Crystal record: Ca2TeI2 (R-3m)

This crystal was built from Sr2TeI2 (R-3m; itself a constructed crystal) by replacing Sr by Ca.

The geometry is from r2SCAN+rVV10 (our DFT code, 500 eV cutoff) under symmetry constraints. Single-point runs followed with the hybrid HSE06 (our DFT code) and the hybrid PBE0+SOC (our DFT code). Values from rVV10 (our DFT code) follow a separate relaxation.

Computing times, on virtual CPUs of a shared AMD EPYC server
Method | k-points | One run
r2SCAN+rVV10 (our DFT code) | 6×6×6 | 37 s on 1 CPU
r2SCAN+rVV10 (VASP) | 6×6×6 | not given
rVV10 (our DFT code) | 6×6×6 | 27 s on 1 CPU
HSE06 (our DFT code) | 3×3×3 | 46 s on 1 CPU
PBE0+SOC (our DFT code) | 3×3×3 | 2.6 min on 2 CPUs
RPA@r2SCAN (VASP) | n/a | not given
One run is the wall time to compute the 5-atom cell from scratch, at fixed geometry with those k-points, plus any analysis of its bands, orbitals and charges, which differs between methods. The RPA's time for a cell covers about twenty starts of its program, on the primitive cell and several k-meshes, which count as one run.

The formation energy's elemental references include the I2 molecule. PBE0 is a global hybrid on PBE. PBE0 typically makes a semiconductor's gap 0.5 eV too wide.

The crystal is trigonal (R-3m). Its primitive cell in extended XYZ format, in Å:
5
Lattice="2.2389 3.8779 0 -2.2389 3.8779 0 0 -2.5853 10.6253" pbc="T T T"
Ca 0 2.585 1.844
Ca 0 2.585 8.781
Te 0 0 0
I 0 0 7.021
I 0 5.171 3.604

Ca has 3 I at 3.13 and 3 Te at 3.18 Å.

At 0 K, r2SCAN+rVV10 finds no imaginary vibration at the zone centre. The RPA's numerical error is about 5 meV per atom in a crystal with a clear gap and 15 in one without, or at times three times that, so it doesn't resolve smaller differences. In RPA@r2SCAN (VASP), at the r2SCAN+rVV10 geometry, this crystal's formation energy from the elements is −1.970 eV/atom.

Property | Method and value
Band gap (eV) | r2SCAN+rVV10 gives 2.93, HSE06 gives 3.44, rVV10 gives 2.45, PBE0+SOC gives 3.83
Formation energy (eV/atom) | r2SCAN+rVV10 gives −2.042, rVV10 gives −1.865
Volume per atom (Å³) | r2SCAN+rVV10 gives 36.90, rVV10 gives 37.10
Bulk modulus (GPa) | rVV10 gives 21
Harmonic-mean electron mass (m_e) | r2SCAN+rVV10 gives 0.667, rVV10 gives 0.653
Harmonic-mean hole mass (m_e) | r2SCAN+rVV10 gives 0.58, rVV10 gives 0.55
Shear modulus (GPa) | rVV10 gives 12
Highest TO phonon at Γ (cm⁻¹) | r2SCAN+rVV10 gives 227, rVV10 gives 219

In r2SCAN+rVV10 the gap is indirect; the valence edge is mainly Te p; the conduction edge is mainly Ca d. AK13 in the program VASP disagrees on the harmonic-mean electron mass, giving 0.935 m_e.